Relaxed structures from a DFT study of the reaction O-Si(SiCl3)Cl2* + H → O-Si(SiCl3)Cl* + HCl (ligand's removal by a hydrogen atom; following O-H* + Si2Cl6 → O-Si(SiCl3)Cl2* + HCl; the grafted Si is bonded to one O of the surface; SiCl3 = trichlorosilyl) on α-cristobalite SiO2(101) with 4.9 single silanols per nm²

They can include metastable forms and reference structures, such as a clean host or a free molecule. Learned potentials proposed many of the starting structures, and made any amorphous part.

A slab (Cl4H15O64Si34, net moment 1 μB), relaxed in r2SCAN+rVV10 with the first 40 atoms held:
117
Lattice="12.8567 0 0 -2.0524 12.6918 0 0 0 25" pbc="T T F"
H 7.08 2.814 6
H 3.353 5.987 6
H -0.375 9.16 6
H 8.755 12.333 6
H 1.73 0.184 6.474
H 10.859 3.357 6.474
H 7.132 6.53 6.474
H 3.405 9.703 6.474
O 5.86 1.102 7.332
O 2.133 4.275 7.332
O 11.262 7.448 7.332
O 7.535 10.621 7.332
Si 6.589 2.542 7.355
Si 2.862 5.715 7.355
Si -0.866 8.888 7.355
Si 8.264 12.061 7.355
Si 2.254 0.295 7.843
O 9.267 0.518 7.774
Si 11.383 3.467 7.843
O 5.539 3.691 7.774
Si 7.656 6.64 7.843
O 1.812 6.864 7.774
Si 3.929 9.813 7.843
O 10.941 10.037 7.774
O 0 2.816 7.898
O 9.129 5.989 7.898
O 5.402 9.162 7.898
O 1.675 12.335 7.898
Si 5.232 0.017 8.345
O 2.383 1.84 8.29
Si 1.505 3.19 8.345
O 11.512 5.013 8.29
Si 10.634 6.363 8.345
O 7.785 8.186 8.29
Si 6.907 9.536 8.345
O 4.058 11.358 8.29
O 7.806 2.577 8.414
O 4.078 5.75 8.414
O 0.351 8.923 8.414
O 9.481 12.096 8.414
Si 9.108 1.721 8.85
O 10.408 2.678 8.863
Si 5.378 4.891 8.852
O 6.679 5.848 8.863
Si 1.649 8.064 8.853
O 2.952 9.02 8.864
Si 10.777 11.237 8.85
O -0.774 12.19 8.865
O 5.238 0.635 9.839
O 1.528 3.843 9.815
O 10.671 7.013 9.818
O 6.916 10.172 9.829
O 5.196 4.305 10.347
O 1.448 7.49 10.349
O 10.556 10.659 10.342
O 8.941 1.152 10.352
O 0.129 2.139 11.233
O 9.2 5.353 11.211
Si 4.602 0.411 11.305
Si 0.87 3.579 11.258
Si 9.993 6.764 11.253
O 5.458 8.535 11.269
Si 6.265 9.939 11.285
O 1.764 11.686 11.313
O -0.176 4.761 11.599
O 8.977 7.971 11.583
O 5.269 11.163 11.634
O 3.596 1.625 11.654
Si 9.439 1.383 11.877
Si 5.686 4.528 11.876
Si 1.929 7.674 11.885
Si 11.058 10.842 11.869
O 10.904 0.764 12.131
O 7.158 3.917 12.121
O 3.404 7.061 12.099
O -0.333 10.192 12.052
O 9.557 2.951 12.241
O 5.803 6.099 12.225
O 2.035 9.233 12.295
O -1.648 12.402 12.26
O 5.781 0.432 12.414
Si 12.459 1.107 12.375
O 2.04 3.631 12.37
Si 8.701 4.314 12.356
O 11.148 6.767 12.386
Si 4.942 7.457 12.37
O 7.434 9.942 12.4
Si 1.193 10.609 12.376
Si -0.397 5.89 12.742
O 8.382 0.623 12.831
Si 3.355 2.781 12.768
O 4.643 3.756 12.843
O 0.884 6.874 12.83
Si 8.749 9.071 12.754
O 10.021 10.07 12.841
Si 5.076 12.306 12.763
O -0.157 1.788 13.835
O 8.921 5.011 13.814
O 1.387 11.326 13.824
O 5.103 8.083 13.86
H 0.751 1.757 14.169
O 2.95 2.148 14.207
H 9.82 4.957 14.168
O -0.757 5.178 14.162
H 5.993 8.14 14.232
O 8.429 8.322 14.16
O 4.923 11.62 14.217
H -0.357 4.322 14.347
H 8.731 7.412 14.26
H 1.024 10.927 14.619
H 3.59 1.616 14.693
Si 4.365 10.64 15.377
Cl 5.317 1.288 16.296
Cl 5.989 9.894 16.403
Si 3.21 12.018 16.929
Cl 1.227 11.47 17.057
Cl 3.961 11.94 18.82

A slab (Cl4H15O64Si34, net moment 1 μB), relaxed in r2SCAN+rVV10 with the first 40 atoms held:
117
Lattice="12.8567 0 0 -2.0524 12.6918 0 0 0 25" pbc="T T F"
H 7.08 2.814 6
H 3.353 5.987 6
H -0.375 9.16 6
H 8.755 12.333 6
H 1.73 0.184 6.474
H 10.859 3.357 6.474
H 7.132 6.53 6.474
H 3.405 9.703 6.474
O 5.86 1.102 7.332
O 2.133 4.275 7.332
O 11.262 7.448 7.332
O 7.535 10.621 7.332
Si 6.589 2.542 7.355
Si 2.862 5.715 7.355
Si -0.866 8.888 7.355
Si 8.264 12.061 7.355
Si 2.254 0.295 7.843
O 9.267 0.518 7.774
Si 11.383 3.467 7.843
O 5.539 3.691 7.774
Si 7.656 6.64 7.843
O 1.812 6.864 7.774
Si 3.929 9.813 7.843
O 10.941 10.037 7.774
O 0 2.816 7.898
O 9.129 5.989 7.898
O 5.402 9.162 7.898
O 1.675 12.335 7.898
Si 5.232 0.017 8.345
O 2.383 1.84 8.29
Si 1.505 3.19 8.345
O 11.512 5.013 8.29
Si 10.634 6.363 8.345
O 7.785 8.186 8.29
Si 6.907 9.536 8.345
O 4.058 11.358 8.29
O 7.806 2.577 8.414
O 4.078 5.75 8.414
O 0.351 8.923 8.414
O 9.481 12.096 8.414
Si 9.109 1.722 8.847
O 10.408 2.679 8.862
Si 5.378 4.891 8.852
O 6.678 5.849 8.863
Si 1.65 8.065 8.855
O 2.953 9.02 8.864
Si 10.777 11.237 8.851
O -0.774 12.189 8.865
O 5.243 0.633 9.838
O 1.532 3.836 9.821
O 10.658 7.018 9.817
O 6.923 10.16 9.832
O 8.945 1.151 10.347
O 5.196 4.297 10.344
O 10.544 10.664 10.342
O 1.454 7.506 10.359
O 0.113 2.153 11.242
O 9.173 5.378 11.216
Si 4.586 0.41 11.293
Si 0.87 3.584 11.266
Si 9.978 6.782 11.255
O 5.442 8.558 11.302
Si 6.257 9.955 11.283
O 1.728 11.698 11.3
O 3.587 1.635 11.624
O -0.166 4.778 11.597
O 8.971 7.995 11.595
O 5.273 11.201 11.586
Si 9.437 1.402 11.87
Si 5.677 4.531 11.874
Si 1.923 7.693 11.9
Si 11.053 10.853 11.866
O -0.341 10.197 12.035
O 10.894 0.772 12.143
O 7.148 3.921 12.132
O 3.394 7.079 12.129
O 9.559 2.972 12.218
O 5.79 6.104 12.206
O 2.026 9.252 12.322
O -1.652 12.414 12.252
O 5.755 0.43 12.414
Si 12.45 1.114 12.381
O 2.031 3.623 12.392
Si 8.691 4.326 12.357
O 11.137 6.774 12.384
Si 4.937 7.463 12.394
O 7.42 9.976 12.409
Si 1.177 10.624 12.382
Si -0.404 5.903 12.74
Si 5.07 12.327 12.728
O 8.36 0.661 12.819
Si 3.354 2.769 12.76
O 4.629 3.761 12.838
O 0.871 6.893 12.837
Si 8.737 9.102 12.758
O 10.012 10.092 12.846
O -0.165 1.787 13.844
O 8.92 5.006 13.821
O 1.33 11.361 13.822
O 5.124 8.047 13.895
H 0.742 1.748 14.178
O 2.993 2.08 14.189
H 9.824 4.958 14.162
O -0.768 5.184 14.157
H 6.028 8.096 14.231
O 8.392 8.367 14.168
O 4.904 11.597 14.162
H -0.369 4.327 14.339
H 8.749 7.483 14.311
H 3.51 1.32 14.478
H 1.429 10.835 14.622
Si 5.496 11.037 15.561
Cl 7.26 11.986 16.02
Cl 5.132 0.832 16.652
Cl 2.259 10.325 16.903
Si 3.818 11.658 17.091
Cl 4.449 11.62 19.023

A slab (Cl4H15O64Si34, net moment 1 μB), relaxed in r2SCAN+rVV10 with the first 40 atoms held:
117
Lattice="12.8567 0 0 -2.0524 12.6918 0 0 0 25" pbc="T T F"
H 7.08 2.814 6
H 3.353 5.987 6
H -0.375 9.16 6
H 8.755 12.333 6
H 1.73 0.184 6.474
H 10.859 3.357 6.474
H 7.132 6.53 6.474
H 3.405 9.703 6.474
O 5.86 1.102 7.332
O 2.133 4.275 7.332
O 11.262 7.448 7.332
O 7.535 10.621 7.332
Si 6.589 2.542 7.355
Si 2.862 5.715 7.355
Si -0.866 8.888 7.355
Si 8.264 12.061 7.355
Si 2.254 0.295 7.843
O 9.267 0.518 7.774
Si 11.383 3.467 7.843
O 5.539 3.691 7.774
Si 7.656 6.64 7.843
O 1.812 6.864 7.774
Si 3.929 9.813 7.843
O 10.941 10.037 7.774
O 0 2.816 7.898
O 9.129 5.989 7.898
O 5.402 9.162 7.898
O 1.675 12.335 7.898
Si 5.232 0.017 8.345
O 2.383 1.84 8.29
Si 1.505 3.19 8.345
O 11.512 5.013 8.29
Si 10.634 6.363 8.345
O 7.785 8.186 8.29
Si 6.907 9.536 8.345
O 4.058 11.358 8.29
O 7.806 2.577 8.414
O 4.078 5.75 8.414
O 0.351 8.923 8.414
O 9.481 12.096 8.414
Si 9.108 1.721 8.849
Si 10.776 11.238 8.849
O 10.409 2.676 8.863
Si 5.379 4.893 8.853
O 6.68 5.848 8.863
Si 1.648 8.064 8.854
O 2.952 9.02 8.864
O -0.773 12.188 8.866
O 5.259 0.634 9.836
O 1.535 3.818 9.831
O 10.681 7.014 9.814
O 6.911 10.159 9.837
O 8.933 1.151 10.35
O 10.528 10.676 10.34
O 5.199 4.316 10.352
O 1.441 7.495 10.351
O 0.133 2.107 11.242
O 9.226 5.327 11.193
Si 10.006 6.746 11.247
Si 4.608 0.387 11.288
Si 0.884 3.543 11.277
O 5.479 8.517 11.304
Si 6.283 9.92 11.304
O 1.764 11.666 11.281
O 3.596 1.598 11.627
O -0.152 4.729 11.63
O 8.981 7.943 11.579
O 5.288 11.144 11.664
Si 9.438 1.37 11.873
Si 5.697 4.526 11.88
Si 1.935 7.666 11.885
Si 11.06 10.823 11.858
O -0.325 10.177 11.968
O 10.899 0.73 12.108
O 7.172 3.914 12.108
O 3.406 7.041 12.072
O 9.569 2.935 12.249
Si 8.717 4.303 12.346
O 5.801 6.087 12.267
O 2.049 9.226 12.302
Si 1.189 10.585 12.349
O -1.639 12.377 12.296
O 5.77 0.407 12.415
Si 12.448 1.076 12.378
O 2.043 3.558 12.407
O 11.164 6.747 12.375
Si 4.933 7.446 12.399
O 7.462 9.922 12.409
O 8.378 0.621 12.832
Si 3.388 2.737 12.764
O 4.661 3.726 12.835
Si -0.384 5.878 12.752
O 0.896 6.861 12.83
Si 8.771 9.039 12.757
O 10.045 10.036 12.836
Si 5.077 12.298 12.774
O -0.211 1.765 13.842
O 8.931 5.017 13.797
O 5.016 8.068 13.891
O 1.341 11.18 13.857
H 0.91 12.012 14.072
H 0.674 1.72 14.224
O 3.07 2.036 14.2
H 9.827 4.967 14.16
O -0.759 5.187 14.178
H 8.713 7.344 14.216
O 8.488 8.281 14.162
O 4.911 11.635 14.241
H 5.878 8.203 14.302
H -0.353 4.34 14.387
H 3.801 1.707 14.737
Si 3.958 11.219 15.488
Cl 5.036 0.251 16.187
Cl 6.686 9.211 16.698
Si 5.356 10.643 17.294
Cl 6.416 12.236 18.008
Cl 4.181 9.908 18.788

A slab (Cl4H15O64Si34, net moment 1 μB), relaxed in r2SCAN+rVV10 with the first 40 atoms held:
117
Lattice="12.8567 0 0 -2.0524 12.6918 0 0 0 25" pbc="T T F"
H 7.08 2.814 6
H 3.353 5.987 6
H -0.375 9.16 6
H 8.755 12.333 6
H 1.73 0.184 6.474
H 10.859 3.357 6.474
H 7.132 6.53 6.474
H 3.405 9.703 6.474
O 5.86 1.102 7.332
O 2.133 4.275 7.332
O 11.262 7.448 7.332
O 7.535 10.621 7.332
Si 6.589 2.542 7.355
Si 2.862 5.715 7.355
Si -0.866 8.888 7.355
Si 8.264 12.061 7.355
Si 2.254 0.295 7.843
O 9.267 0.518 7.774
Si 11.383 3.467 7.843
O 5.539 3.691 7.774
Si 7.656 6.64 7.843
O 1.812 6.864 7.774
Si 3.929 9.813 7.843
O 10.941 10.037 7.774
O 0 2.816 7.898
O 9.129 5.989 7.898
O 5.402 9.162 7.898
O 1.675 12.335 7.898
Si 5.232 0.017 8.345
O 2.383 1.84 8.29
Si 1.505 3.19 8.345
O 11.512 5.013 8.29
Si 10.634 6.363 8.345
O 7.785 8.186 8.29
Si 6.907 9.536 8.345
O 4.058 11.358 8.29
O 7.806 2.577 8.414
O 4.078 5.75 8.414
O 0.351 8.923 8.414
O 9.481 12.096 8.414
Si 9.109 1.722 8.848
Si 10.776 11.237 8.85
O 10.409 2.679 8.862
Si 5.377 4.892 8.852
O 6.679 5.847 8.863
Si 1.649 8.065 8.854
O 2.952 9.021 8.865
O -0.773 12.188 8.866
O 5.248 0.63 9.838
O 1.536 3.835 9.822
O 10.676 7.014 9.816
O 6.909 10.16 9.836
O 5.187 4.309 10.347
O 10.54 10.664 10.34
O 8.949 1.156 10.352
O 1.447 7.497 10.354
O 0.133 2.136 11.235
O 9.188 5.362 11.2
Si 9.992 6.767 11.249
Si 4.596 0.403 11.293
Si 0.878 3.574 11.265
O 5.46 8.534 11.309
Si 6.269 9.934 11.299
O 1.741 11.689 11.308
O 3.594 1.624 11.622
O -0.167 4.756 11.605
O 8.982 7.98 11.574
O 5.276 11.165 11.642
Si 9.445 1.402 11.874
Si 5.679 4.532 11.876
Si 1.925 7.672 11.892
Si 11.054 10.84 11.864
O -0.337 10.184 12.016
O 10.904 0.774 12.144
O 7.153 3.918 12.106
O 3.396 7.056 12.106
O 9.559 2.969 12.234
O 5.792 6.097 12.241
Si 8.691 4.325 12.348
O 2.027 9.232 12.314
O -1.648 12.399 12.26
O 5.764 0.422 12.412
Si 12.463 1.105 12.378
O 2.04 3.616 12.391
O 11.144 6.758 12.383
Si 4.931 7.455 12.406
O 7.442 9.943 12.411
Si 1.181 10.604 12.369
Si -0.4 5.885 12.746
O 8.374 0.648 12.821
Si 3.363 2.76 12.756
O 4.639 3.748 12.839
O 0.876 6.875 12.834
Si 8.758 9.067 12.757
O 10.025 10.072 12.845
Si 5.074 12.318 12.752
O -0.142 1.787 13.838
O 8.902 5.033 13.803
O 1.328 11.321 13.827
O 5.053 8.055 13.903
H 0.769 1.752 14.163
O 3.007 2.061 14.183
H 9.784 4.939 14.189
O -0.758 5.171 14.165
H 8.698 7.366 14.211
O 8.466 8.301 14.158
O 4.927 11.65 14.221
H -0.368 4.309 14.343
H 5.931 8.252 14.25
H 3.502 1.273 14.427
H 1.325 10.754 14.601
Cl 6.682 2.513 15.318
Cl 9.941 1.854 15.612
Si 5.388 11.791 15.771
Cl 6.971 10.534 16.131
Si 8.069 1.323 16.237
Cl 7.971 1.615 18.254

A slab (Cl4H15O64Si34, net moment 1 μB), relaxed in r2SCAN+rVV10 with the first 40 atoms held:
117
Lattice="12.8567 0 0 -2.0524 12.6918 0 0 0 25" pbc="T T F"
H 7.08 2.814 6
H 3.353 5.987 6
H -0.375 9.16 6
H 8.755 12.333 6
H 1.73 0.184 6.474
H 10.859 3.357 6.474
H 7.132 6.53 6.474
H 3.405 9.703 6.474
O 5.86 1.102 7.332
O 2.133 4.275 7.332
O 11.262 7.448 7.332
O 7.535 10.621 7.332
Si 6.589 2.542 7.355
Si 2.862 5.715 7.355
Si -0.866 8.888 7.355
Si 8.264 12.061 7.355
Si 2.254 0.294 7.843
O 9.266 0.518 7.774
Si 11.383 3.467 7.843
O 5.539 3.691 7.774
Si 7.656 6.64 7.843
O 1.812 6.864 7.774
Si 3.929 9.813 7.843
O 10.942 10.037 7.774
O 0 2.816 7.898
O 9.129 5.989 7.898
O 5.402 9.162 7.898
O 1.675 12.335 7.898
Si 5.232 0.017 8.345
O 2.383 1.84 8.29
Si 1.505 3.19 8.345
O 11.512 5.013 8.29
Si 10.634 6.363 8.345
O 7.785 8.186 8.29
Si 6.907 9.536 8.345
O 4.058 11.358 8.29
O 7.806 2.577 8.414
O 4.078 5.75 8.414
O 0.351 8.923 8.414
O 9.48 12.096 8.414
Si 9.109 1.722 8.849
O 10.409 2.678 8.863
Si 5.377 4.892 8.853
O 6.679 5.847 8.863
Si 1.649 8.064 8.855
O 2.952 9.021 8.865
Si 10.776 11.237 8.851
O -0.774 12.188 8.866
O 5.249 0.63 9.838
O 1.536 3.836 9.821
O 10.678 7.014 9.816
O 6.907 10.162 9.836
O 5.185 4.309 10.347
O 10.54 10.664 10.341
O 8.949 1.155 10.353
O 1.449 7.497 10.355
O 0.134 2.136 11.236
O 9.186 5.365 11.198
Si 9.992 6.768 11.248
Si 4.597 0.404 11.293
Si 0.878 3.574 11.265
O 5.459 8.537 11.309
Si 6.268 9.936 11.299
O 1.742 11.69 11.309
O 3.594 1.625 11.621
O -0.166 4.757 11.605
O 8.984 7.982 11.57
O 5.277 11.167 11.646
Si 9.446 1.404 11.875
Si 5.678 4.532 11.875
Si 1.926 7.674 11.893
Si 11.053 10.84 11.865
O -0.337 10.185 12.016
O 10.904 0.777 12.146
O 7.152 3.917 12.101
O 3.397 7.058 12.109
O 9.56 2.973 12.231
O 5.793 6.097 12.237
Si 8.689 4.327 12.346
O 2.027 9.234 12.314
O -1.649 12.399 12.26
O 5.765 0.424 12.412
Si 12.464 1.106 12.379
O 2.041 3.617 12.39
O 11.144 6.757 12.383
Si 4.933 7.456 12.406
O 7.443 9.944 12.41
Si 1.181 10.605 12.369
Si -0.4 5.886 12.747
O 8.374 0.652 12.823
Si 3.363 2.761 12.755
O 4.638 3.75 12.839
O 0.876 6.876 12.834
Si 8.758 9.066 12.756
O 10.025 10.071 12.847
Si 5.075 12.322 12.755
O -0.138 1.788 13.838
O 8.898 5.037 13.8
O 1.326 11.325 13.826
O 5.063 8.054 13.903
H 0.773 1.755 14.162
O 3.006 2.061 14.183
H 9.774 4.931 14.195
O -0.756 5.173 14.166
H 8.697 7.359 14.203
H 5.944 8.241 14.248
O 8.464 8.294 14.153
O 4.927 11.659 14.227
H -0.362 4.313 14.346
H 3.5 1.271 14.425
H 1.306 10.761 14.602
Cl 6.662 2.519 15.316
Cl 9.933 1.908 15.596
Si 5.42 11.806 15.768
Cl 7.04 10.586 16.085
Si 8.071 1.348 16.228
Cl 7.979 1.64 18.245
